Relaxed structures from a DFT study of Al on Ir's site paired with one Ir vacancy in IrAl (Pm-3m)

They can include metastable forms and reference structures, such as a clean host or a free molecule. Learned potentials proposed many of the starting structures, and made any amorphous part.

A periodic cell (Al55Ir52), relaxed in r2SCAN:
107
Lattice="8.9808 8.9808 0 8.9808 0 8.9808 8.9808 -8.9808 0" pbc="T T T"
Al 4.424 -1.564 1.419
Al 10.545 4.557 1.419
Al 13.391 4.571 1.416
Al 10.604 7.359 1.436
Al 10.505 -7.455 1.52
Al 7.485 -4.487 1.488
Al 10.476 -4.486 1.488
Al 13.471 -4.489 1.494
Al 7.482 -1.497 1.491
Al 10.479 -1.497 1.491
Al 13.468 -1.495 1.488
Al 16.436 -1.523 1.52
Al 4.49 1.486 1.489
Al 7.487 1.494 1.492
Al 10.479 1.499 1.491
Al 13.468 1.497 1.488
Al 16.447 1.515 1.504
Al 7.496 4.491 1.489
Ir 17.974 -0.012 2.922
Ir 8.982 -5.981 2.994
Ir 11.982 -5.981 2.998
Ir 5.989 -2.993 2.989
Ir 8.983 -2.992 2.992
Ir 11.975 -2.993 2.975
Ir 14.963 -3.001 2.998
Ir 3.001 -0.002 2.993
Ir 5.983 -0.008 2.985
Ir 8.983 -0.002 2.992
Ir 11.973 -0.001 2.992
Ir 14.962 0 2.994
Ir 5.99 2.992 2.991
Ir 8.989 2.998 2.985
Ir 11.975 2.993 2.989
Ir 14.957 3.005 2.986
Ir 8.984 5.98 2.993
Ir 11.983 5.979 3.022
Al 13.47 -7.486 4.489
Al 10.479 -4.49 4.493
Al 13.473 -4.492 4.495
Al 16.467 -4.489 4.489
Al 7.492 -1.494 4.491
Al 10.475 -1.494 4.498
Al 13.471 -1.498 4.493
Al 16.473 -1.494 4.486
Al 19.456 -1.494 4.478
Al 7.492 1.489 4.494
Al 10.475 1.49 4.491
Al 13.47 1.495 4.488
Al 16.473 1.489 4.482
Al 19.456 1.49 4.486
Al 10.479 4.491 4.484
Al 13.473 4.489 4.481
Al 16.467 4.492 4.488
Al 13.471 7.483 4.484
Ir 14.957 -5.976 5.991
Ir 8.984 -3 5.984
Ir 11.983 -3.001 5.954
Ir 14.97 -2.993 5.988
Ir 17.963 -2.992 5.985
Ir 20.956 -2.993 6.002
Ir 5.981 0 5.982
Ir 11.982 -0.003 5.984
Ir 14.964 -0.008 5.992
Ir 17.964 -0.002 5.985
Ir 20.954 -0.001 5.985
Ir 8.982 3 5.982
Ir 11.982 2.999 5.979
Ir 14.971 2.992 5.986
Ir 17.97 2.998 5.992
Ir 20.955 2.993 5.988
Ir 14.963 5.98 5.979
Ir 8.993 -0.012 6.054
Al 16.447 -7.466 7.473
Al 16.465 -4.487 7.489
Al 19.457 -4.486 7.489
Al 10.604 -1.622 7.54
Al 16.463 -1.497 7.486
Al 19.46 -1.497 7.486
Al 22.449 -1.495 7.489
Al 10.505 1.526 7.456
Al 13.471 1.486 7.488
Al 16.468 1.494 7.485
Al 19.46 1.499 7.486
Al 22.449 1.497 7.489
Al 13.471 4.491 7.483
Al 16.477 4.491 7.488
Al 16.436 7.458 7.457
Al 13.391 -4.41 7.561
Al 13.405 -1.564 7.558
Al 19.526 4.557 7.558
Ir 14.96 -5.978 8.979
Ir 17.961 -6.022 8.979
Ir 20.963 -5.966 8.979
Ir 14.991 -2.993 8.979
Ir 17.981 -2.988 8.979
Ir 20.958 -2.996 8.979
Ir 23.929 -3.001 8.979
Al 9.037 -0.055 8.979
Ir 11.925 0.032 8.979
Ir 14.965 -0.004 8.979
Ir 17.959 0.004 8.979
Ir 20.95 -0.019 8.979
Ir 23.984 0.002 8.979
Ir 14.971 2.992 8.979
Ir 17.966 2.997 8.979
Ir 20.955 2.971 8.979
Ir 17.93 6.037 8.979

A periodic cell (Al55Ir52), relaxed in r2SCAN:
107
Lattice="8.9808 8.9808 0 8.9808 0 8.9808 8.9808 -8.9808 0" pbc="T T T"
Ir 8.98 0.001 -0.001
Ir 3 3 -0.001
Ir 5.981 5.981 -0.001
Ir 11.981 5.981 0.021
Al 10.493 -7.464 1.515
Al 7.49 -4.491 1.489
Al 10.475 -4.488 1.496
Al 13.47 -4.489 1.502
Al 4.487 -1.493 1.484
Al 7.485 -1.497 1.494
Al 10.478 -1.497 1.497
Al 13.469 -1.494 1.496
Al 16.445 -1.512 1.515
Al 4.483 1.49 1.488
Al 7.484 1.497 1.495
Al 10.479 1.496 1.494
Al 13.472 1.491 1.489
Al 16.464 1.498 1.496
Al 7.491 4.498 1.488
Al 10.474 4.494 1.484
Al 13.473 4.489 1.489
Al 10.514 7.448 1.536
Ir 8.989 -5.976 3.003
Ir 11.979 -5.98 2.999
Ir 14.961 -5.98 2.999
Ir 5.99 -2.994 2.989
Ir 8.983 -2.994 2.993
Ir 11.974 -2.993 2.965
Ir 14.961 -2.998 2.999
Ir 3 0.001 2.998
Ir 5.987 0 2.992
Ir 8.988 -0.007 3.001
Ir 11.975 -0.002 2.993
Ir 14.957 -0.008 3.003
Ir 17.966 -0.004 2.959
Ir 8.982 2.994 2.992
Ir 11.975 2.991 2.989
Ir 14.969 2.993 2.991
Ir 8.98 5.981 2.998
Ir 11.984 5.978 3.015
Al 13.47 -7.477 4.49
Al 16.459 -4.489 4.49
Al 10.54 -1.559 4.541
Al 7.496 -1.493 4.492
Al 16.464 -1.494 4.491
Al 19.458 -1.496 4.494
Al 7.491 1.49 4.496
Al 10.474 1.485 4.492
Al 13.473 1.491 4.487
Al 16.471 1.491 4.488
Al 19.456 1.498 4.491
Al 10.479 4.492 4.49
Al 13.475 4.487 4.485
Al 16.471 4.489 4.487
Al 13.47 7.483 4.49
Al 10.557 -4.411 4.568
Al 13.389 -4.408 4.571
Al 13.393 -1.576 4.568
Ir 14.961 -5.98 5.981
Ir 14.995 -2.993 5.986
Ir 17.981 -2.992 5.987
Ir 5.981 0.001 5.979
Ir 11.981 0.023 5.979
Ir 14.967 -0.002 5.985
Ir 17.962 0 5.99
Ir 20.954 -0.019 5.987
Ir 8.98 3 5.979
Ir 11.984 3.017 5.976
Ir 14.971 2.991 5.985
Ir 17.964 2.994 5.985
Ir 20.955 2.967 5.986
Ir 11.976 5.986 5.984
Ir 14.945 5.978 5.976
Ir 17.939 5.981 5.979
Ir 8.987 -0.006 6.05
Al 10.643 -1.662 7.317
Al 13.392 -4.411 7.403
Al 13.419 -1.559 7.42
Al 10.514 1.539 7.446
Al 19.52 4.543 7.42
Al 16.423 7.448 7.446
Al 16.445 -7.464 7.467
Al 16.464 -4.488 7.485
Al 19.458 -4.485 7.483
Al 16.463 -1.497 7.482
Al 19.459 -1.497 7.482
Al 22.447 -1.496 7.483
Al 13.468 1.486 7.486
Al 16.466 1.496 7.481
Al 19.459 1.499 7.482
Al 22.45 1.498 7.485
Al 13.47 4.492 7.481
Al 16.476 4.494 7.486
Al 9.062 -0.08 8.899
Ir 14.957 -5.976 8.971
Ir 17.966 -6.02 8.975
Ir 14.968 -2.994 8.977
Ir 17.962 -2.989 8.979
Ir 20.954 -2.992 8.96
Ir 11.91 -0.006 8.973
Ir 14.959 -0.007 8.972
Ir 20.951 0 8.979
Ir 23.982 -0.004 8.975
Ir 14.968 2.994 8.978
Ir 17.969 3.003 8.972
Ir 20.956 2.994 8.977
Ir 17.968 6.052 8.973

A periodic cell (Al55Ir52), relaxed in r2SCAN:
107
Lattice="8.9808 8.9808 0 8.9808 0 8.9808 8.9808 -8.9808 0" pbc="T T T"
Ir 8.986 -2.985 -0.001
Ir 15.045 0 -0.001
Ir 5.983 5.981 -0.001
Ir 11.981 5.963 -0.001
Al 10.575 -7.549 1.431
Al 4.422 -1.421 1.42
Al 4.422 1.421 1.42
Al 10.575 7.549 1.431
Al 7.492 -4.487 1.488
Al 10.473 -4.498 1.485
Al 13.467 -4.497 1.494
Al 7.482 -1.493 1.492
Al 10.481 -1.492 1.491
Al 13.476 -1.49 1.489
Al 16.436 -1.543 1.542
Al 7.482 1.493 1.492
Al 10.481 1.491 1.491
Al 13.476 1.489 1.489
Al 16.436 1.543 1.542
Al 7.492 4.486 1.488
Al 10.473 4.498 1.485
Al 13.468 4.496 1.494
Ir 17.95 0 2.942
Ir 8.993 -5.989 2.991
Ir 11.976 -5.988 2.993
Ir 5.981 -2.985 2.984
Ir 8.983 -2.992 2.991
Ir 11.973 -2.993 2.992
Ir 14.959 -3.004 3.003
Ir 5.986 0 2.989
Ir 8.986 0 2.984
Ir 11.976 0 2.973
Ir 14.964 0 2.999
Ir 20.962 0 3.016
Ir 5.981 2.985 2.984
Ir 8.983 2.992 2.991
Ir 11.973 2.992 2.992
Ir 14.959 3.003 3.003
Ir 8.993 5.989 2.991
Ir 11.976 5.987 2.993
Al 13.467 -7.486 4.483
Al 10.482 -4.491 4.49
Al 13.461 -4.491 4.49
Al 16.47 -4.491 4.489
Al 7.492 -1.489 4.485
Al 10.473 -1.486 4.497
Al 13.468 -1.495 4.496
Al 16.473 -1.489 4.494
Al 19.454 -1.486 4.482
Al 7.492 1.489 4.485
Al 10.473 1.486 4.497
Al 13.468 1.495 4.496
Al 16.473 1.489 4.494
Al 19.454 1.486 4.482
Al 10.482 4.49 4.489
Al 13.461 4.49 4.489
Al 16.47 4.49 4.489
Al 13.467 7.486 4.483
Ir 14.959 -5.977 5.976
Ir 8.993 -2.992 5.988
Ir 11.976 -2.994 5.987
Ir 14.961 -2.985 5.995
Ir 17.964 -2.992 5.988
Ir 20.954 -2.993 5.987
Ir 5.983 0 5.98
Ir 8.969 0 6.037
Ir 11.981 0 5.963
Ir 14.966 0 5.99
Ir 17.966 0 5.995
Ir 20.956 0 6.006
Ir 8.993 2.991 5.988
Ir 11.976 2.993 5.987
Ir 14.961 2.985 5.995
Ir 17.964 2.992 5.988
Ir 20.954 2.992 5.987
Ir 14.959 5.977 5.976
Al 16.436 -7.438 7.437
Al 16.436 7.438 7.437
Al 13.467 -4.484 7.485
Al 16.473 -4.487 7.491
Al 19.454 -4.498 7.494
Al 16.463 -1.493 7.487
Al 19.462 -1.492 7.488
Al 22.457 -1.49 7.49
Al 10.575 -1.432 7.548
Al 10.575 1.432 7.548
Al 16.463 1.493 7.487
Al 19.462 1.491 7.488
Al 22.457 1.489 7.49
Al 13.467 4.484 7.485
Al 16.473 4.486 7.491
Al 19.454 4.498 7.494
Al 13.403 -1.421 7.559
Al 13.403 1.421 7.559
Ir 14.964 -5.981 8.98
Ir 17.95 -6.038 8.98
Ir 20.962 -5.964 8.98
Ir 14.966 -2.99 8.98
Ir 20.956 -2.974 8.98
Ir 14.993 0 8.98
Ir 17.979 0 8.98
Ir 20.971 0 8.98
Al 26.871 0 8.98
Ir 14.966 2.99 8.98
Ir 17.967 2.985 8.98
Ir 20.957 2.973 8.98
Ir 17.95 6.038 8.98

A periodic cell (Al55Ir52), relaxed in r2SCAN:
107
Lattice="8.9808 8.9808 0 8.9808 0 8.9808 8.9808 -8.9808 0" pbc="T T T"
Ir 2.996 -2.996 0.001
Ir 5.965 0.007 0.007
Ir 14.991 0.007 0.007
Ir 8.98 5.984 0
Al 9.16 -8.671 0.309
Al 2.822 0.305 0.304
Al 10.479 -4.569 1.477
Al 7.497 -4.497 1.489
Al 13.46 -4.497 1.489
Al 4.495 -1.504 1.486
Al 7.487 -1.499 1.486
Al 10.479 -1.504 1.486
Al 13.47 -1.499 1.486
Al 16.462 -1.503 1.485
Al 7.496 1.491 1.49
Al 10.478 1.488 1.487
Al 13.461 1.491 1.49
Al 7.491 4.491 1.486
Al 10.479 4.477 1.487
Al 13.466 4.491 1.486
Al 10.479 7.408 1.542
Al 4.57 1.573 1.572
Al 16.386 1.572 1.572
Ir 3.023 -0.008 2.937
Ir 17.935 -0.008 2.937
Ir 11.981 -5.983 2.997
Ir 14.999 -5.97 3.01
Ir 5.995 -2.995 2.996
Ir 8.99 -2.993 2.985
Ir 11.968 -2.993 2.985
Ir 14.963 -2.994 2.995
Ir 6.008 -0.003 2.997
Ir 8.987 -0.004 2.972
Ir 11.97 -0.004 2.972
Ir 14.949 -0.003 2.997
Ir 8.985 2.991 2.991
Ir 11.972 2.991 2.991
Ir 14.939 3.011 3.01
Ir 17.957 2.998 2.997
Ir 8.975 5.968 3.002
Ir 11.982 5.968 3.003
Al 19.459 1.478 4.411
Al 13.46 -7.491 4.483
Al 10.478 -4.498 4.482
Al 13.445 -4.499 4.482
Al 16.46 -4.475 4.505
Al 7.497 -1.502 4.492
Al 10.479 -1.495 4.49
Al 13.46 -1.502 4.492
Al 16.479 -1.48 4.475
Al 19.459 -1.473 4.47
Al 7.491 1.487 4.49
Al 10.479 1.488 4.477
Al 13.465 1.487 4.49
Al 16.478 1.49 4.483
Al 10.478 4.492 4.492
Al 13.478 4.506 4.505
Al 16.493 4.482 4.482
Al 13.459 7.501 4.476
Ir 14.963 -5.985 5.986
Ir 8.989 -2.988 5.992
Ir 11.968 -2.988 5.992
Ir 14.961 -2.988 5.992
Ir 17.963 -2.992 5.988
Ir 20.956 -2.992 5.988
Ir 5.99 -0.005 5.986
Ir 8.98 0.001 5.984
Ir 11.977 0.001 5.984
Ir 14.967 -0.005 5.986
Ir 17.967 0 5.985
Ir 20.951 0 5.985
Ir 8.975 3.003 5.967
Ir 11.982 3.003 5.967
Ir 14.975 2.996 5.986
Ir 17.97 2.985 5.987
Ir 20.948 2.985 5.987
Ir 14.977 5.993 5.993
Al 10.479 1.543 7.407
Al 16.462 -7.495 7.477
Al 13.46 -4.488 7.478
Al 16.479 -4.505 7.5
Al 19.459 -4.511 7.507
Al 16.461 -1.494 7.486
Al 19.459 -1.498 7.482
Al 22.458 -1.494 7.486
Al 13.416 -1.449 7.532
Al 13.476 1.487 7.476
Al 16.468 1.486 7.481
Al 19.459 1.487 7.476
Al 22.451 1.486 7.481
Al 13.459 4.476 7.5
Al 16.478 4.493 7.478
Al 19.459 4.491 7.485
Al 16.523 7.533 7.533
Al 10.478 -1.421 7.559
Ir 17.935 -6.043 8.972
Ir 14.967 -2.994 8.976
Ir 17.967 -2.995 8.98
Ir 20.951 -2.995 8.98
Ir 17.965 -0.008 8.972
Ir 20.954 -0.008 8.972
Ir 12.003 2.937 8.972
Ir 14.989 2.997 8.977
Ir 17.968 2.973 8.977
Ir 20.951 2.973 8.977
Ir 23.929 2.997 8.977
Ir 14.971 5.987 8.976

A periodic cell (Al55Ir52), relaxed in r2SCAN:
107
Lattice="8.9808 8.9808 0 8.9808 0 8.9808 8.9808 -8.9808 0" pbc="T T T"
Ir 8.953 -5.976 0.004
Ir 6.002 -3.008 0.004
Ir 8.985 -2.958 0.002
Ir 8.966 0.015 0.004
Ir 11.978 0.017 0.016
Ir 15.032 0.005 0.002
Ir 5.997 2.999 0.012
Ir 8.988 2.999 0.006
Ir 11.97 2.997 0
Ir 14.95 2.998 0.002
Ir 8.987 6.071 0.014
Al 17.915 -0.04 0.065
Ir 10.773 -7.956 1.249
Al 7.5 -4.492 1.501
Al 10.462 -4.496 1.488
Al 13.472 -4.475 1.496
Al 7.482 -1.478 1.495
Al 10.483 -1.481 1.496
Al 13.468 -1.479 1.495
Al 7.468 1.484 1.487
Al 10.481 1.493 1.499
Al 13.469 1.488 1.497
Al 16.452 1.544 1.541
Al 7.496 4.49 1.495
Al 10.488 4.511 1.481
Al 13.459 4.489 1.494
Al 4.531 -1.536 1.626
Al 16.411 -1.542 1.561
Al 4.351 1.431 1.575
Al 10.583 7.552 1.659
Ir 8.992 -5.99 2.983
Ir 11.958 -5.941 2.968
Ir 8.988 -2.98 2.987
Ir 11.97 -2.964 2.991
Ir 14.957 -3.013 3.003
Ir 6.004 0.001 2.997
Ir 9.002 0.007 2.999
Ir 11.971 0.006 3.019
Ir 14.923 0 3.012
Ir 17.844 -0.022 3.003
Ir 5.986 2.979 2.981
Ir 8.987 2.986 2.99
Ir 11.968 2.975 2.995
Ir 14.951 2.995 2.999
Ir 8.988 5.968 3
Ir 11.984 5.955 3.009
Ir 14.993 5.967 3.012
Al 19.554 1.369 4.27
Al 13.394 -7.543 4.408
Al 19.5 -1.434 4.442
Al 13.386 7.571 4.414
Al 10.476 -4.517 4.468
Al 13.453 -4.53 4.461
Al 16.484 -4.519 4.473
Al 7.493 -1.479 4.487
Al 10.479 -1.478 4.496
Al 13.463 -1.494 4.49
Al 16.473 -1.496 4.498
Al 7.494 1.489 4.488
Al 10.486 1.479 4.516
Al 13.454 1.494 4.504
Al 16.484 1.498 4.488
Al 10.479 4.489 4.49
Al 13.465 4.49 4.494
Al 16.494 4.457 4.463
Ir 14.958 -6.001 5.967
Ir 11.986 -3.028 5.959
Ir 15.003 -3.039 5.952
Ir 17.975 -2.99 5.981
Ir 20.957 -2.976 5.98
Ir 5.983 0.003 5.976
Ir 14.973 0.005 5.987
Ir 17.967 0.007 6.001
Ir 20.948 0.013 5.988
Ir 8.994 2.991 5.987
Ir 11.972 3.006 5.982
Ir 14.983 3.006 5.975
Ir 17.977 2.976 5.981
Ir 20.946 2.978 5.975
Ir 14.958 5.989 5.965
Ir 17.947 5.958 5.955
Ir 8.987 0.007 6.065
Ir 11.993 -0.014 6.098
Al 10.44 -1.616 7.378
Al 13.592 -1.62 7.372
Al 16.427 7.452 7.441
Al 16.444 -7.446 7.468
Al 13.463 -4.514 7.478
Al 16.487 -4.502 7.493
Al 19.458 -4.465 7.494
Al 16.476 -1.485 7.485
Al 19.462 -1.476 7.48
Al 22.452 -1.474 7.477
Al 16.465 1.494 7.496
Al 19.459 1.494 7.474
Al 22.449 1.488 7.481
Al 13.512 1.593 7.463
Al 13.476 4.519 7.479
Al 16.479 4.488 7.49
Al 19.46 4.485 7.495
Al 10.506 1.547 7.573
Al 12.145 -0.199 8.811
Ir 20.98 -5.871 8.968
Ir 23.952 -2.987 8.979
Ir 12.009 -2.904 8.959
Ir 20.963 -2.942 8.975
Ir 14.86 -0.015 8.973

A periodic cell (Al55Ir52), relaxed in r2SCAN:
107
Lattice="8.9808 8.9808 0 8.9808 0 8.9808 8.9808 -8.9808 0" pbc="T T T"
Ir 8.975 -6.019 0.016
Ir 8.99 -2.98 0.002
Ir 9.003 0.004 0.003
Al 17.891 0.012 0.019
Ir 8.987 2.995 0.003
Ir 14.962 2.994 0.003
Ir 10.817 -8.016 1.155
Al 4.471 -1.479 1.389
Al 4.392 1.439 1.367
Al 10.543 7.492 1.431
Al 7.499 -4.491 1.488
Al 10.471 -4.519 1.503
Al 13.462 -4.495 1.501
Al 7.482 -1.483 1.495
Al 10.487 -1.49 1.486
Al 13.474 -1.485 1.485
Al 7.476 1.484 1.494
Al 10.484 1.489 1.49
Al 13.476 1.485 1.487
Al 7.494 4.487 1.487
Al 10.486 4.498 1.487
Al 13.463 4.492 1.498
Al 16.437 -1.529 1.563
Al 16.466 1.54 1.563
Ir 8.972 -5.967 3.002
Ir 11.958 -6.02 2.999
Ir 5.992 -2.995 2.98
Ir 8.987 -2.976 2.987
Ir 11.971 -2.98 2.983
Ir 14.957 -3.008 3
Ir 5.903 -0.002 2.978
Ir 8.981 0.005 2.993
Ir 11.971 0.004 2.971
Ir 14.938 -0.001 3
Ir 17.915 -0.001 3.041
Ir 5.985 2.983 2.971
Ir 8.985 2.987 2.988
Ir 11.97 2.994 2.986
Ir 14.949 3 2.998
Ir 8.989 5.97 2.985
Ir 11.983 6.056 2.992
Al 20.933 0.014 3.064
Al 13.504 -7.429 4.505
Al 10.486 -4.491 4.474
Al 13.449 -4.506 4.464
Al 16.469 -4.5 4.486
Al 7.496 -1.48 4.478
Al 10.479 -1.483 4.492
Al 13.467 -1.499 4.49
Al 16.459 -1.495 4.496
Al 19.392 -1.53 4.518
Al 7.496 1.483 4.478
Al 10.48 1.484 4.497
Al 13.463 1.496 4.491
Al 16.459 1.493 4.496
Al 19.391 1.54 4.49
Al 10.487 4.487 4.48
Al 13.46 4.488 4.481
Al 16.482 4.479 4.473
Al 13.513 7.446 4.51
Ir 20.958 0.002 5.903
Ir 14.973 -5.973 5.982
Ir 8.993 -2.995 5.981
Ir 11.986 -3.005 5.974
Ir 14.963 -2.994 5.992
Ir 17.955 -3.008 5.998
Ir 5.996 0.003 5.977
Ir 11.989 -0.004 5.961
Ir 14.962 -0.003 5.993
Ir 17.955 -0.001 6.016
Ir 9.002 2.983 5.988
Ir 11.978 2.994 5.978
Ir 14.963 2.986 5.992
Ir 17.957 3 6.006
Ir 20.952 2.994 5.992
Ir 11.975 5.988 5.98
Ir 14.974 5.969 5.98
Ir 8.996 -0.002 6.071
Al 16.449 -7.429 7.45
Al 16.444 7.445 7.441
Al 13.475 -4.498 7.479
Al 16.49 -4.506 7.505
Al 19.453 -4.494 7.493
Al 10.585 -1.48 7.502
Al 16.464 -1.499 7.487
Al 19.469 -1.485 7.48
Al 22.456 -1.481 7.479
Al 13.412 1.44 7.542
Al 16.463 1.496 7.492
Al 19.467 1.485 7.479
Al 22.454 1.483 7.481
Al 13.474 4.491 7.481
Al 16.473 4.488 7.494
Al 19.457 4.492 7.492
Al 13.398 -1.417 7.556
Al 10.607 1.44 7.581
Ir 20.969 -5.882 8.966
Ir 11.998 -3.037 8.957
Ir 14.98 -3.004 8.969
Ir 20.966 -2.96 8.969
Ir 14.993 -0.004 8.965
Ir 20.976 0 8.96
Ir 24.033 0.002 8.978
Ir 14.976 2.994 8.977
Ir 20.958 2.965 8.978
Ir 14.974 5.988 8.98
Ir 17.962 6.057 8.971

A periodic cell (Al55Ir52), relaxed in r2SCAN:
107
Lattice="8.9808 8.9808 0 8.9808 0 8.9808 8.9808 -8.9808 0" pbc="T T T"
Ir 8.969 -6.013 0.004
Al 17.885 0.019 0.008
Ir 10.813 -8.01 1.143
Al 4.464 -1.472 1.377
Al 4.387 1.446 1.355
Al 10.537 7.499 1.419
Al 7.493 -4.485 1.476
Al 10.465 -4.513 1.49
Al 13.456 -4.488 1.489
Al 7.476 -1.477 1.483
Al 10.482 -1.484 1.474
Al 13.468 -1.479 1.473
Al 7.47 1.49 1.482
Al 10.478 1.495 1.477
Al 13.47 1.491 1.474
Al 7.488 4.494 1.474
Al 10.48 4.505 1.475
Al 13.457 4.498 1.485
Al 16.431 -1.523 1.55
Al 16.459 1.547 1.551
Ir 8.966 -5.96 2.989
Ir 11.952 -6.013 2.987
Ir 5.986 -2.988 2.968
Ir 8.981 -2.97 2.974
Ir 11.966 -2.973 2.971
Ir 14.951 -3.002 2.987
Ir 5.897 0.005 2.965
Ir 8.975 0.012 2.98
Ir 11.965 0.011 2.959
Ir 14.932 0.006 2.987
Ir 17.909 0.005 3.027
Ir 5.98 2.989 2.959
Ir 8.979 2.993 2.976
Ir 11.964 3.001 2.974
Ir 14.943 3.007 2.986
Ir 8.983 5.976 2.972
Ir 11.978 6.063 2.98
Al 20.928 0.02 3.052
Al 13.499 -7.423 4.493
Al 10.48 -4.485 4.462
Al 13.444 -4.499 4.452
Al 16.463 -4.494 4.473
Al 7.49 -1.473 4.465
Al 10.473 -1.477 4.479
Al 13.462 -1.492 4.478
Al 16.453 -1.488 4.483
Al 19.386 -1.523 4.505
Al 7.49 1.49 4.466
Al 10.474 1.49 4.485
Al 13.457 1.502 4.479
Al 16.453 1.499 4.483
Al 19.386 1.547 4.477
Al 10.481 4.494 4.468
Al 13.455 4.495 4.468
Al 16.476 4.486 4.46
Al 13.507 7.452 4.497
Ir 11.983 0.002 5.949
Ir 20.952 0.009 5.89
Ir 11.965 -5.981 5.98
Ir 14.967 -5.967 5.97
Ir 8.987 -2.988 5.969
Ir 11.98 -2.998 5.962
Ir 14.957 -2.988 5.979
Ir 17.949 -3.002 5.985
Ir 5.991 0.009 5.965
Ir 14.956 0.003 5.98
Ir 17.949 0.006 6.004
Ir 8.996 2.989 5.976
Ir 11.972 3 5.966
Ir 14.957 2.993 5.979
Ir 17.951 3.007 5.993
Ir 11.969 5.995 5.968
Ir 14.969 5.976 5.967
Ir 8.99 0.004 6.058
Al 16.444 -7.423 7.438
Al 16.439 7.452 7.429
Al 13.469 -4.491 7.467
Al 16.485 -4.499 7.493
Al 19.447 -4.488 7.48
Al 10.579 -1.472 7.491
Al 16.458 -1.492 7.475
Al 19.463 -1.479 7.468
Al 22.45 -1.474 7.467
Al 13.393 -1.411 7.543
Al 13.407 1.446 7.53
Al 16.457 1.502 7.479
Al 19.462 1.491 7.467
Al 22.448 1.489 7.469
Al 13.468 4.498 7.469
Al 16.468 4.495 7.482
Al 19.451 4.498 7.48
Al 10.601 1.446 7.569
Ir 11.992 -3.03 8.945
Ir 20.97 0.007 8.947
Ir 14.956 -5.98 8.971
Ir 20.963 -5.876 8.954
Ir 14.974 -2.998 8.956
Ir 17.965 -2.973 8.971
Ir 20.961 -2.953 8.957
Ir 14.987 0.002 8.953
Ir 17.978 0.011 8.971
Ir 24.027 0.009 8.965
Ir 14.97 3 8.964
Ir 17.962 3.001 8.972
Ir 20.952 2.972 8.966
Ir 14.969 5.995 8.967
Ir 17.956 6.063 8.958
